Relaxed structures from a DFT study of CH2CHC adsorbed on Ni/Si-terminated NiSi(111)

They can include metastable forms and reference structures, such as a clean host or a free molecule. Learned potentials proposed many of the starting structures, and made any amorphous part.

A slab (C3H3Ni42Si48), relaxed in rev-vdW-DF2 with the first 51 atoms held:
96
Lattice="12.2077 0 0 -3.6401 9.4845 0 0 0 25" pbc="T T F"
Si 10.925 0.632 6
Si 5.643 3.794 6
Si 0.36 6.955 6
Ni 10.224 2.833 6.214
Ni 4.942 5.995 6.214
Ni -0.341 9.156 6.214
Si 5.426 0.475 6.349
Si 0.144 3.637 6.349
Si 7.069 6.798 6.349
Si 1.746 1.488 6.425
Si 8.671 4.65 6.425
Si 3.389 7.811 6.425
Ni 3.874 2.291 6.56
Ni -1.409 5.453 6.56
Ni 5.516 8.614 6.56
Si 8.455 1.331 6.774
Si 3.172 4.492 6.774
Si -2.11 7.654 6.774
Ni 6.365 2.25 7.511
Ni 1.083 5.412 7.511
Ni 8.008 8.573 7.511
Ni -0.119 1.743 7.78
Ni 6.806 4.905 7.78
Ni 1.523 8.066 7.78
Si 9.998 2.662 8.517
Si 4.716 5.824 8.517
Si -0.567 8.985 8.517
Ni 2.372 1.702 8.731
Ni 9.297 4.863 8.731
Ni 4.015 8.025 8.731
Si 6.102 0.357 8.942
Si 4.499 2.505 8.866
Si 0.82 3.518 8.942
Si -0.783 5.667 8.866
Si 7.745 6.68 8.942
Si 6.142 8.828 8.866
Ni 8.229 1.16 9.077
Ni 2.947 4.321 9.077
Ni -2.336 7.483 9.077
Si 0.603 0.2 9.291
Si 7.528 3.361 9.291
Si 2.246 6.522 9.291
Ni 10.721 1.119 10.028
Ni 5.438 4.28 10.028
Ni 0.156 7.441 10.028
Ni 4.236 0.612 10.296
Ni -1.046 3.773 10.296
Ni 5.879 6.934 10.296
Si 2.147 1.531 11.033
Si 9.072 4.692 11.033
Si 3.789 7.854 11.033
Ni 8.366 6.89 11.233
Ni 6.704 0.561 11.291
Ni 1.427 3.744 11.295
Si 8.864 1.314 11.42
Si 5.207 2.394 11.384
Si 3.591 4.52 11.429
Si -1.707 7.7 11.407
Si -0.118 5.554 11.458
Ni 2.042 6.312 11.544
Si 6.84 8.687 11.532
Ni 0.4 0.034 11.595
Ni 7.345 3.175 11.568
Si -0.315 2.23 11.763
Si 6.604 5.393 11.805
Si 1.304 8.524 11.805
Ni 9.771 3.131 12.513
Ni -0.844 9.473 12.626
Ni 3.332 2.565 12.675
Ni 4.424 6.251 12.731
Ni -2.005 5.756 12.821
Ni 4.944 8.903 12.876
Ni 5.845 2.464 13.555
Si 8.217 6.638 13.628
Si 6.527 0.212 13.673
Si 1.226 3.483 13.745
Ni 0.452 5.719 13.67
Ni 7.457 8.901 13.784
Ni -0.579 1.935 13.912
Si 7.916 3.252 13.93
Si 2.507 6.65 13.875
Si 9.473 1.242 14.042
Ni 6.434 5.025 14.005
Si -1.142 7.538 13.954
Ni 1.003 8.292 14.015
Si 4.309 4.179 14.075
Si 1.03 0.331 14.177
Si 4.179 1.061 14.248
Si -1.141 4.11 14.243
Si 5.915 7.268 14.281
C 2.816 3.153 14.646
C 3.047 1.944 15.554
C 1.854 1.022 15.822
H 2.192 0.166 16.431
H 1.051 1.539 16.374
H 3.574 2.202 16.488

A slab (C3H3Ni42Si48), relaxed in rev-vdW-DF2 with the first 51 atoms held:
96
Lattice="12.2077 0 0 -3.6401 9.4845 0 0 0 25" pbc="T T F"
Si 10.925 0.632 6
Si 5.643 3.794 6
Si 0.36 6.955 6
Ni 10.224 2.833 6.214
Ni 4.942 5.995 6.214
Ni -0.341 9.156 6.214
Si 5.426 0.475 6.349
Si 0.144 3.637 6.349
Si 7.069 6.798 6.349
Si 1.746 1.488 6.425
Si 8.671 4.65 6.425
Si 3.389 7.811 6.425
Ni 3.874 2.291 6.56
Ni -1.409 5.453 6.56
Ni 5.516 8.614 6.56
Si 8.455 1.331 6.774
Si 3.172 4.492 6.774
Si -2.11 7.654 6.774
Ni 6.365 2.25 7.511
Ni 1.083 5.412 7.511
Ni 8.008 8.573 7.511
Ni -0.119 1.743 7.78
Ni 6.806 4.905 7.78
Ni 1.523 8.066 7.78
Si 9.998 2.662 8.517
Si 4.716 5.824 8.517
Si -0.567 8.985 8.517
Ni 2.372 1.702 8.731
Ni 9.297 4.863 8.731
Ni 4.015 8.025 8.731
Si 6.102 0.357 8.942
Si 4.499 2.505 8.866
Si 0.82 3.518 8.942
Si -0.783 5.667 8.866
Si 7.745 6.68 8.942
Si 6.142 8.828 8.866
Ni 8.229 1.16 9.077
Ni 2.947 4.321 9.077
Ni -2.336 7.483 9.077
Si 0.603 0.2 9.291
Si 7.528 3.361 9.291
Si 2.246 6.522 9.291
Ni 10.721 1.119 10.028
Ni 5.438 4.28 10.028
Ni 0.156 7.441 10.028
Ni 4.236 0.612 10.296
Ni -1.046 3.773 10.296
Ni 5.879 6.934 10.296
Si 2.147 1.531 11.033
Si 9.072 4.692 11.033
Si 3.789 7.854 11.033
Ni 6.723 0.567 11.233
Ni 1.421 3.723 11.291
Ni 8.352 6.906 11.294
Si 8.857 1.376 11.407
Si 3.582 4.476 11.42
Si -0.076 5.556 11.385
Si -1.691 7.681 11.43
Si 5.197 2.365 11.532
Si 6.808 8.714 11.459
Ni -3.241 9.474 11.544
Ni 7.325 3.196 11.596
Ni 2.062 6.336 11.567
Si -0.338 2.2 11.805
Si 6.611 5.392 11.764
Si 1.322 8.554 11.806
Ni 4.488 6.293 12.512
Ni 9.721 3.148 12.624
Ni -1.952 5.727 12.677
Ni -0.859 9.412 12.731
Ni 4.92 8.918 12.821
Ni 3.301 2.581 12.876
Si 6.575 0.317 13.628
Ni 0.562 5.626 13.556
Si 1.243 3.374 13.674
Si 8.15 6.647 13.746
Ni 7.376 8.882 13.671
Ni 5.815 2.579 13.783
Si 0.863 0.328 13.875
Ni 6.347 5.097 13.911
Si 2.634 6.413 13.929
Si 9.422 1.215 13.955
Ni -0.64 1.969 14.016
Si 4.191 4.404 14.042
Ni 1.151 8.187 14.005
Si -0.973 7.34 14.075
Si 7.956 3.492 14.175
Si -1.105 4.222 14.248
Si 5.783 7.271 14.243
Si 4.273 0.946 14.28
C 9.74 6.316 14.646
C 9.971 5.104 15.554
C 8.776 4.186 15.819
H 9.108 3.332 16.435
H 7.969 4.708 16.36
H -1.711 5.362 16.488

A slab (C3H3Ni42Si48), relaxed in rev-vdW-DF2 with the first 51 atoms held:
96
Lattice="12.2077 0 0 -3.6401 9.4845 0 0 0 25" pbc="T T F"
Si 10.925 0.632 6
Si 5.643 3.794 6
Si 0.36 6.955 6
Ni 10.224 2.833 6.214
Ni 4.942 5.995 6.214
Ni -0.341 9.156 6.214
Si 5.426 0.475 6.349
Si 0.144 3.637 6.349
Si 7.069 6.798 6.349
Si 1.746 1.488 6.425
Si 8.671 4.65 6.425
Si 3.389 7.811 6.425
Ni 3.874 2.291 6.56
Ni -1.409 5.453 6.56
Ni 5.516 8.614 6.56
Si 8.455 1.331 6.774
Si 3.172 4.492 6.774
Si -2.11 7.654 6.774
Ni 6.365 2.25 7.511
Ni 1.083 5.412 7.511
Ni 8.008 8.573 7.511
Ni -0.119 1.743 7.78
Ni 6.806 4.905 7.78
Ni 1.523 8.066 7.78
Si 9.998 2.662 8.517
Si 4.716 5.824 8.517
Si -0.567 8.985 8.517
Ni 2.372 1.702 8.731
Ni 9.297 4.863 8.731
Ni 4.015 8.025 8.731
Si 6.102 0.357 8.942
Si 4.499 2.505 8.866
Si 0.82 3.518 8.942
Si -0.783 5.667 8.866
Si 7.745 6.68 8.942
Si 6.142 8.828 8.866
Ni 8.229 1.16 9.077
Ni 2.947 4.321 9.077
Ni -2.336 7.483 9.077
Si 0.603 0.2 9.291
Si 7.528 3.361 9.291
Si 2.246 6.522 9.291
Ni 10.721 1.119 10.028
Ni 5.438 4.28 10.028
Ni 0.156 7.441 10.028
Ni 4.236 0.612 10.296
Ni -1.046 3.773 10.296
Ni 5.879 6.934 10.296
Si 2.147 1.531 11.033
Si 9.072 4.692 11.033
Si 3.789 7.854 11.033
Ni 6.717 0.568 11.228
Ni 8.347 6.862 11.245
Ni 1.428 3.725 11.261
Si 8.856 1.342 11.41
Si 3.575 4.506 11.418
Si -0.106 5.545 11.446
Si -1.713 7.686 11.397
Si 5.171 2.372 11.491
Si 6.806 8.693 11.493
Ni 0.377 0.003 11.585
Ni 7.316 3.193 11.614
Ni 2.024 6.324 11.574
Si -0.304 2.218 11.769
Si 6.555 5.379 11.818
Si 1.326 8.546 11.788
Ni 9.794 3.122 12.539
Ni -0.789 9.47 12.541
Ni 4.47 6.305 12.562
Ni -2.002 5.803 12.752
Ni 4.913 8.949 12.842
Ni 3.27 2.627 12.866
Si 6.53 0.266 13.619
Ni 5.716 2.531 13.709
Si 1.203 3.454 13.669
Ni 0.397 5.687 13.688
Si 8.186 6.59 13.659
Ni 7.369 8.825 13.742
Si 0.943 0.042 13.94
Ni -0.502 1.847 13.944
Si 2.53 6.367 13.938
Si 9.501 1.222 14.026
Si 7.894 3.127 13.967
Si -1.08 7.563 13.995
Ni 1.121 8.191 13.981
Si 4.145 4.415 14.052
Ni 6.296 5.141 14.06
Si 4.189 0.918 14.243
Si -1.198 4.142 14.269
Si 5.761 7.321 14.271
C 7.968 4.742 14.926
C 8.912 5.124 15.847
C 10.15 4.328 16.036
H 9.927 3.282 16.315
H 8.849 6.098 16.356
H -1.362 4.755 16.772

A slab (C3H3Ni42Si48), relaxed in rev-vdW-DF2 with the first 51 atoms held:
96
Lattice="12.2077 0 0 -3.6401 9.4845 0 0 0 25" pbc="T T F"
Si 10.925 0.632 6
Si 5.643 3.794 6
Si 0.36 6.955 6
Ni 10.224 2.833 6.214
Ni 4.942 5.995 6.214
Ni -0.341 9.156 6.214
Si 5.426 0.475 6.349
Si 0.144 3.637 6.349
Si 7.069 6.798 6.349
Si 1.746 1.488 6.425
Si 8.671 4.65 6.425
Si 3.389 7.811 6.425
Ni 3.874 2.291 6.56
Ni -1.409 5.453 6.56
Ni 5.516 8.614 6.56
Si 8.455 1.331 6.774
Si 3.172 4.492 6.774
Si -2.11 7.654 6.774
Ni 6.365 2.25 7.511
Ni 1.083 5.412 7.511
Ni 8.008 8.573 7.511
Ni -0.119 1.743 7.78
Ni 6.806 4.905 7.78
Ni 1.523 8.066 7.78
Si 9.998 2.662 8.517
Si 4.716 5.824 8.517
Si -0.567 8.985 8.517
Ni 2.372 1.702 8.731
Ni 9.297 4.863 8.731
Ni 4.015 8.025 8.731
Si 6.102 0.357 8.942
Si 4.499 2.505 8.866
Si 0.82 3.518 8.942
Si -0.783 5.667 8.866
Si 7.745 6.68 8.942
Si 6.142 8.828 8.866
Ni 8.229 1.16 9.077
Ni 2.947 4.321 9.077
Ni -2.336 7.483 9.077
Si 0.603 0.2 9.291
Si 7.528 3.361 9.291
Si 2.246 6.522 9.291
Ni 10.721 1.119 10.028
Ni 5.438 4.28 10.028
Ni 0.156 7.441 10.028
Ni 4.236 0.612 10.296
Ni -1.046 3.773 10.296
Ni 5.879 6.934 10.296
Si 2.147 1.531 11.033
Si 9.072 4.692 11.033
Si 3.789 7.854 11.033
Ni 6.728 0.561 11.216
Ni 1.422 3.729 11.284
Ni 8.355 6.89 11.283
Si 8.869 1.385 11.425
Si 3.583 4.497 11.415
Si -0.086 5.554 11.39
Si -1.71 7.677 11.422
Si 5.177 2.366 11.5
Si 6.787 8.709 11.484
Ni -3.266 9.477 11.549
Ni 7.306 3.176 11.574
Ni 2.06 6.335 11.567
Si -0.337 2.202 11.79
Si 6.612 5.383 11.798
Si 1.329 8.555 11.798
Ni 4.511 6.311 12.534
Ni 9.754 3.168 12.625
Ni -1.936 5.708 12.735
Ni -0.866 9.428 12.686
Ni 4.893 8.97 12.845
Ni 3.282 2.594 12.854
Si 6.527 0.331 13.614
Ni 0.551 5.646 13.555
Ni 5.701 2.573 13.734
Si 1.275 3.374 13.659
Si 8.084 6.805 13.67
Ni 7.31 8.98 13.705
Si 0.863 0.314 13.87
Si 7.817 3.311 13.936
Si 2.627 6.426 13.928
Si 9.401 1.295 14.04
Ni -0.615 1.953 13.987
Si 4.202 4.422 14.019
Ni 6.39 5.115 13.991
Si -0.967 7.416 13.998
Ni 1.148 8.203 13.999
Si 4.206 0.937 14.29
Si -1.007 4.157 14.291
Si 5.758 7.319 14.297
C 9.665 6.603 14.671
C 9.671 5.574 15.614
H 8.703 5.086 15.806
C -1.385 4.848 16.118
H -0.489 5.423 16.384
H 10.591 4.07 16.853

A slab (C3H3Ni42Si48), relaxed in rev-vdW-DF2 with the first 51 atoms held:
96
Lattice="12.2077 0 0 -3.6401 9.4845 0 0 0 25" pbc="T T F"
Si 10.925 0.632 6
Si 5.643 3.794 6
Si 0.36 6.955 6
Ni 10.224 2.833 6.214
Ni 4.942 5.995 6.214
Ni -0.341 9.156 6.214
Si 5.426 0.475 6.349
Si 0.144 3.637 6.349
Si 7.069 6.798 6.349
Si 1.746 1.488 6.425
Si 8.671 4.65 6.425
Si 3.389 7.811 6.425
Ni 3.874 2.291 6.56
Ni -1.409 5.453 6.56
Ni 5.516 8.614 6.56
Si 8.455 1.331 6.774
Si 3.172 4.492 6.774
Si -2.11 7.654 6.774
Ni 6.365 2.25 7.511
Ni 1.083 5.412 7.511
Ni 8.008 8.573 7.511
Ni -0.119 1.743 7.78
Ni 6.806 4.905 7.78
Ni 1.523 8.066 7.78
Si 9.998 2.662 8.517
Si 4.716 5.824 8.517
Si -0.567 8.985 8.517
Ni 2.372 1.702 8.731
Ni 9.297 4.863 8.731
Ni 4.015 8.025 8.731
Si 6.102 0.357 8.942
Si 4.499 2.505 8.866
Si 0.82 3.518 8.942
Si -0.783 5.667 8.866
Si 7.745 6.68 8.942
Si 6.142 8.828 8.866
Ni 8.229 1.16 9.077
Ni 2.947 4.321 9.077
Ni -2.336 7.483 9.077
Si 0.603 0.2 9.291
Si 7.528 3.361 9.291
Si 2.246 6.522 9.291
Ni 10.721 1.119 10.028
Ni 5.438 4.28 10.028
Ni 0.156 7.441 10.028
Ni 4.236 0.612 10.296
Ni -1.046 3.773 10.296
Ni 5.879 6.934 10.296
Si 2.147 1.531 11.033
Si 9.072 4.692 11.033
Si 3.789 7.854 11.033
Ni 6.72 0.561 11.213
Ni 1.436 3.72 11.235
Ni 8.35 6.881 11.247
Si 8.861 1.359 11.391
Si 3.583 4.527 11.428
Si -1.708 7.664 11.41
Si 5.16 2.369 11.49
Si -0.117 5.535 11.492
Si 6.812 8.71 11.457
Ni 0.387 0.006 11.578
Ni 7.291 3.173 11.563
Ni 2.023 6.333 11.587
Si 6.586 5.384 11.787
Si 1.336 8.545 11.789
Si -0.335 2.228 11.854
Ni -0.754 9.466 12.502
Ni 9.709 3.131 12.602
Ni 4.462 6.326 12.614
Ni 4.92 8.961 12.787
Ni 3.273 2.623 12.855
Ni -2.025 5.802 12.865
Si 6.546 0.326 13.599
Si 1.275 3.478 13.64
Si 8.126 6.614 13.627
Ni 5.7 2.571 13.717
Ni 0.418 5.718 13.727
Ni 7.432 8.894 13.661
Si 1.035 0.155 13.884
Si 7.799 3.394 13.907
Si 4.169 4.422 14.045
Ni 6.347 5.117 13.997
Si 2.548 6.407 13.967
Si -1.081 7.604 14.031
Ni 1.134 8.226 13.992
Si 9.154 1.307 14.051
Ni -0.489 1.897 14.12
Si -1.081 4.093 14.169
Si 4.189 0.936 14.264
Si 5.771 7.37 14.294
C 10.515 0.78 15.157
C 6.971 9.054 15.846
C 5.812 8.115 16.084
H 4.863 8.63 16.297
H 7.918 8.781 16.33
H 6.017 7.372 16.864
